Relaxed structures: amorphous Fe70P21Cr9

A learned potential made each cell by melting and quenching, and DFT then relaxed it at 0 K.

A cell of the glass, with its volume free (Cr9Fe68P20), relaxed in r2SCAN:
97
Lattice="10.5496 0 0 0 10.5496 0 0 0 10.5496" pbc="T T T"
Fe 0.99 5.202 0.056
Fe 10.014 7.299 0.097
P 2.63 3.796 0.441
Fe 4.931 4.347 0.399
Fe 5.849 9.932 0.392
P 9.815 2.508 0.54
P 9.679 9.518 0.529
Fe 8.128 0.79 0.634
Fe 4.643 7.154 0.958
Fe 2.073 7.309 1.058
Fe 7.769 8.2 1.144
P 2.154 0.482 1.277
Cr 7.343 3.401 1.492
Fe 3.612 9.316 1.493
Fe 0.021 0.646 1.595
Cr 3.74 2.129 1.553
P 8.222 5.915 1.563
Fe 6.235 1.063 2.109
Cr 1.064 2.999 2.138
Fe 3.15 5.249 2.142
Fe 10.474 5.768 2.194
Fe 5.977 5.731 2.273
Fe 10.429 8.319 2.526
P 5.235 3.489 2.703
Fe 8.448 9.942 2.738
Cr 5.826 8.862 2.871
Fe 8.972 2.025 2.963
P 1.623 6.958 3.302
Fe 2.12 0.691 3.435
Fe 8.155 7.359 3.421
Fe 3.828 7.182 3.574
P 10.076 4.046 3.677
Fe 7.791 4.886 3.757
P 3.444 9.528 3.775
P 0.001 0.048 3.858
Fe 3.183 2.851 3.947
Fe 4.63 0.918 4.003
Fe 1.687 4.81 4.039
P 6.806 0.118 4.101
Fe 6.656 2.511 4.294
P 6.093 6.776 4.277
Fe 4.564 4.884 4.489
Fe 10.311 6.442 4.563
Fe 1.48 8.755 4.824
Cr 0.657 2.294 4.917
Fe 8.694 0.913 5.116
Cr 9.465 8.865 5.139
Fe 8.744 3.443 5.416
Fe 6.917 8.713 5.377
Fe 2.4 6.503 5.678
Fe 4.218 8.778 5.715
Fe 8.171 6.347 5.794
Fe 2.885 0.633 5.891
P 2.58 4.011 5.9
Fe 6.398 4.289 5.935
Fe 5.737 0.296 6.088
Fe 4.559 2.651 6.123
Fe 0.18 4.561 6.276
Fe 5.274 6.772 6.306
Fe 0.419 0.125 6.415
Fe 0.088 7.093 6.817
Cr 7.153 2.155 6.978
P 8.388 8.272 7.15
Fe 2.052 8.758 7.134
Fe 9.72 2.105 7.182
Fe 4.147 4.801 7.299
Fe 8.514 10.514 7.315
Fe 1.786 2.42 7.368
P 6.701 5.631 7.652
P 3.954 9.984 7.681
Cr 8.586 4.409 7.79
P 3.36 6.95 7.777
Cr 6.068 8.919 7.876
Fe 1.829 5.087 7.979
Fe 4.918 1.364 8.17
Fe 1.901 0.294 8.449
Fe 10.338 9.031 8.357
Fe 5.914 3.652 8.585
P 10.289 5.723 8.713
Fe 0.177 3.393 8.933
Fe 5.202 6.463 8.89
Fe 8.251 6.897 8.892
P 7.06 0.708 8.99
Fe 3.495 2.979 9.082
Fe 1.437 7.323 9.153
Fe 10.095 0.743 9.31
Fe 8.115 2.697 9.49
Fe 8.123 9.273 9.467
Fe 3.642 8.505 9.598
Fe 3.242 5.76 9.899
P 6.267 7.923 10.026
Fe 3.755 0.405 10.094
Fe 1.537 1.915 10.244
Fe 6.916 5.356 10.199
Fe 5.793 1.988 10.431
Fe 9.204 4.67 10.512
Fe 1.374 9.404 10.469

A cell of the glass, with its volume free (Cr9Fe72P22), relaxed in r2SCAN:
103
Lattice="10.7327 0 0 0 10.7327 0 0 0 10.7327" pbc="T T T"
P 5.467 5.811 0.016
P 0.788 3.657 0.096
P 7.657 9.884 0.136
Fe 1.295 5.811 0.318
Fe 3.54 0.685 0.473
Fe 3.362 7.26 0.659
Cr 1.008 1.255 0.825
Fe 9.46 2.749 0.779
P 10.157 6.877 0.807
Fe 7.822 6.381 0.988
P 4.559 9.159 1.205
Fe 2.304 9.564 1.293
Cr 6.03 0.293 1.428
Fe 2.733 3.223 1.36
Fe 4.945 4.204 1.625
Cr 8.685 0.565 1.697
Fe 9.084 8.691 1.781
Fe 6.94 2.582 1.852
P 8.609 4.356 2.051
Fe 5.498 6.854 2.05
P 4.424 1.979 2.254
Fe 0.436 4.348 2.343
Fe 0.163 10.15 2.265
Fe 2.799 5.635 2.407
Fe 1.072 7.438 2.394
P 10.522 1.697 2.769
Fe 9.56 6.258 3.018
P 7.542 7.338 3.035
Fe 2.21 1.139 3.139
Fe 4.137 10.478 3.078
Fe 3.677 7.937 3.301
P 7.102 0.779 3.439
Fe 7.098 5.019 3.521
P 1.812 9.434 3.496
P 4.844 5.217 3.568
Fe 3.079 3.589 3.828
Fe 8.599 2.527 3.879
Fe 9.284 0.025 4.013
Fe 5.842 2.689 4.018
Fe 7.41 9.323 3.992
Fe 10.189 8.422 4.113
Fe 1.05 5.619 4.396
Fe 5.824 7.015 4.611
Cr 0.685 2.733 4.743
P 5.153 9.217 4.739
Fe 9.45 4.701 4.858
Fe 3.457 6.021 5.123
Fe 1.833 7.824 5.089
Fe 8.347 7.096 5.248
Fe 3.116 9.93 5.208
Fe 0.774 10.574 5.227
Fe 3.258 1.737 5.488
Fe 5.197 4.3 5.657
P 7.311 5.131 5.745
Fe 7.281 0.611 5.801
P 9.653 1.287 5.84
P 5.487 2.056 6.231
Fe 2.385 4.1 6.244
Fe 9.094 9.632 6.231
Fe 7.723 3.017 6.299
Fe 6.758 8.833 6.259
Fe 10.505 7.561 6.416
P 0.239 5.263 6.531
Fe 4.083 7.975 6.487
Cr 4.974 10.531 6.932
Fe 10.151 3.149 6.989
Fe 6.209 6.541 7.068
P 2.4 10.705 7.111
Fe 2.104 6.387 7.186
Fe 1.673 2.104 7.435
P 4.146 5.295 7.419
Fe 8.857 5.359 7.493
Fe 0.138 0.284 7.577
Fe 8.353 7.695 7.724
Fe 4.068 3.051 7.797
Fe 1.65 8.644 7.823
Fe 8.679 1.172 7.888
Fe 6.256 4.221 8.086
Fe 6.319 1.739 8.326
P 5.619 8.605 8.289
P 10.121 9.038 8.415
Fe 7.543 9.935 8.443
Fe 0.884 4.362 8.57
Fe 3.788 0.855 8.712
Fe 10.614 6.701 8.836
Fe 8.463 3.407 8.862
Fe 4.56 6.815 8.938
Fe 10.569 2.104 9.338
Fe 7.338 6.138 9.275
P 2.281 6.97 9.4
Fe 1.623 0.004 9.534
Fe 3.472 9.114 9.624
Cr 2.496 2.535 9.692
Fe 5.586 10.54 9.778
Cr 3.395 4.77 9.874
Fe 8.803 8.034 10.093
Fe 7.663 1.472 10.247
Cr 9.814 10.575 10.197
Fe 9.581 5.004 10.311
Fe 5.09 2.447 10.502
Fe 6.087 8.145 10.609
Fe 0.785 8.5 10.557
Cr 7.125 4.073 10.709

A cell of the glass, with its volume free (Cr9Fe68P20), relaxed in r2SCAN:
97
Lattice="10.5148 0 0 0 10.5148 0 0 0 10.5148" pbc="T T T"
Fe 9.899 3.969 0.379
Fe 0.599 9.499 0.525
P 0.183 6.001 0.643
P 3.875 7.424 0.752
P 7.55 4.202 0.874
Fe 4.344 0.582 1.046
Fe 3.629 3.554 1.009
Fe 10.297 1.369 1.068
Fe 8.617 9.952 1.226
P 7.705 7.848 1.327
Fe 5.641 8.898 1.279
Fe 6.026 2.65 1.379
P 1.357 3.059 1.401
Cr 5.567 5.693 1.469
Fe 2.48 8.862 1.794
P 6.682 0.499 1.99
Fe 2.202 0.961 2.036
Cr 2.376 6.101 1.998
Fe 8.752 2.879 2.229
Fe 8.714 5.942 2.157
Fe 0.132 7.667 2.25
Fe 0.274 4.704 2.752
Cr 0.336 10.002 2.982
P 4.812 3.459 3.094
Fe 8.688 0.766 3.245
Cr 6.889 4.467 3.246
Fe 4.239 7.864 3.156
Fe 2.595 3.752 3.295
Fe 6.827 7.102 3.346
Fe 8.658 8.707 3.435
P 3.32 9.994 3.506
Cr 0.408 2.206 3.626
Fe 6.662 1.951 3.729
Fe 5.881 9.83 3.935
Fe 4.083 1.514 4.038
Fe 4.619 5.54 4.146
Fe 1.713 8.093 4.096
Cr 8.88 3.953 4.312
P 2.196 5.814 4.327
Fe 9.532 6.46 4.395
P 10.118 0.584 5.035
P 2.25 2.44 5.111
P 5.445 7.697 5.065
Fe 1.855 0.173 5.178
Fe 0.692 4.264 5.213
Fe 6.936 5.774 5.428
Fe 7.572 8.281 5.547
Fe 10.217 8.863 5.462
Fe 7.988 0.221 5.586
Fe 5.258 3.645 5.623
P 5.858 1.154 5.656
Fe 7.548 2.865 5.984
Cr 3.479 6.986 5.957
Fe 4.185 9.744 5.96
Fe 2.927 4.467 6.224
Fe 0.859 6.476 6.162
Fe 9.865 2.517 6.397
P 1.938 8.605 6.39
Fe 3.878 1.717 6.53
Fe 9.077 5.007 6.533
P 9.334 7.215 6.764
Fe 10.435 0.266 7.262
P 6.796 4.51 7.313
Fe 5.736 7.975 7.319
Fe 1.752 2.252 7.459
Fe 6.226 10.329 7.46
P 0.499 4.241 7.609
Fe 4.818 5.626 7.6
Fe 8.462 9.127 7.633
Fe 2.382 10.376 7.637
Fe 8.228 1.298 7.905
Fe 6.067 2.402 7.996
Fe 7.545 6.57 7.996
Fe 2.2 5.892 8.072
Fe 0.578 8.438 8.315
Fe 3.741 3.554 8.409
Fe 3.466 7.879 8.417
Fe 8.563 3.837 8.576
Fe 4.256 0.78 8.669
Fe 10.179 6.064 8.767
Fe 10.404 2.321 9.053
P 0.989 0.344 9.304
P 5.149 9.3 9.251
Fe 9.318 10.35 9.52
Fe 6.043 4.462 9.57
Fe 5.58 7.01 9.686
Fe 7.314 8.672 9.655
Fe 1.555 4.194 9.816
P 4.913 2.386 10.037
Fe 3.664 5.553 9.957
Fe 2.48 1.884 10.08
Fe 2.891 9.717 10.068
Cr 6.496 0.542 10.174
Fe 7.917 6.06 10.233
Fe 1.721 7.35 10.209
Fe 9.504 7.837 10.316
Cr 8.196 2.053 10.354

A cell of the glass, with its volume free (Cr9Fe72P22), relaxed in r2SCAN:
103
Lattice="10.6815 0 0 0 10.6815 0 0 0 10.6815" pbc="T T T"
Fe 1.801 9.99 0.03
Fe 3.528 7.719 0.082
Fe 2.419 1.879 0.217
Cr 8.011 2.071 0.261
P 1.198 7.579 0.326
Fe 0.323 3.795 0.36
Fe 8.583 4.596 0.517
P 6.018 3.57 0.577
Fe 8.179 8.702 0.65
P 2.606 4.089 0.79
Fe 5.791 7.907 0.941
Fe 10.623 1.457 1.028
Fe 4.484 5.363 0.957
Fe 9.891 6.779 1.163
P 7.521 6.499 1.322
Fe 4.239 10.591 1.489
Fe 10.544 9.472 1.572
Fe 4.123 2.697 1.756
Fe 8.49 0.256 1.897
Fe 6.247 1.492 1.979
Fe 1.81 5.989 1.961
Fe 2.292 8.613 2.085
P 6.44 9.844 2.064
Fe 1.999 0.543 2.217
P 10.431 4.816 2.315
P 3.985 6.993 2.394
Fe 8.517 2.954 2.672
Fe 1.457 3.181 2.666
Fe 6.102 3.992 2.902
Fe 8.291 8.083 3.045
Fe 8.44 5.561 3.147
Fe 6.109 6.418 3.086
Fe 4.81 8.864 3.227
Fe 10.539 1.329 3.346
Fe 10.645 7.265 3.394
Fe 3.741 4.899 3.528
Fe 4.737 0.818 3.829
P 9.285 10.11 3.763
P 3.404 2.622 3.93
Cr 0.845 9.438 3.917
P 3.069 9.926 3.963
Fe 7.054 10.173 4.12
P 6.71 2.06 4.158
Fe 10.13 3.923 4.305
Fe 2.715 7.46 4.302
Fe 1.313 5.457 4.433
P 6.333 8.176 4.614
Fe 1.971 1.103 4.652
Fe 8.704 1.537 4.974
P 5.619 5.35 5.023
Cr 7.777 4.116 5.149
Fe 5.077 3.182 5.44
P 9.703 5.961 5.422
Fe 9.136 8.525 5.436
P 0.194 2.282 5.494
Fe 7.491 6.567 5.536
Fe 2.154 3.529 5.671
Fe 4.614 9.48 5.697
Fe 10.554 10.668 5.672
Fe 0.69 7.644 5.847
Fe 3.62 5.508 5.966
Cr 6.333 0.798 6.118
Fe 3.827 1.205 6.2
Fe 2.14 9.656 6.152
Fe 5.187 7.293 6.649
Fe 6.939 8.972 6.63
P 2.853 7.491 6.652
P 8.446 10.59 6.801
Fe 10.129 4.038 6.883
Fe 7.699 2.721 7.019
Cr 1.596 1.321 7.135
Fe 1.347 5.662 7.183
Fe 5.764 4.694 7.373
Fe 9.797 1.601 7.459
Fe 9.576 7.085 7.527
P 3.164 4.184 7.658
Fe 10.34 9.521 7.715
P 5.298 2.146 7.843
P 7.115 6.921 7.799
Fe 8.204 4.977 8.111
Fe 5.472 10.334 8.079
Fe 3.58 8.921 8.228
P 1.671 10.056 8.411
Fe 1.425 7.683 8.611
Fe 7.448 0.995 8.66
Fe 1.307 3.419 8.665
Cr 3.977 6.269 8.678
Fe 8.004 9.089 8.711
Fe 3.377 0.996 8.826
Fe 6.773 3.361 9.161
Fe 10.368 5.516 9.228
Fe 5.781 8.101 9.19
Cr 9.358 3.008 9.262
Fe 0.697 1.265 9.423
Cr 4.116 3.696 9.66
Fe 6.121 5.619 9.832
Fe 8.209 6.796 9.816
Fe 10.123 8.315 9.83
Fe 2.012 5.61 9.952
Cr 9.354 0.068 10.061
P 4.457 9.8 10.106
Fe 5.288 1.534 10.249
Fe 6.687 10.375 10.568
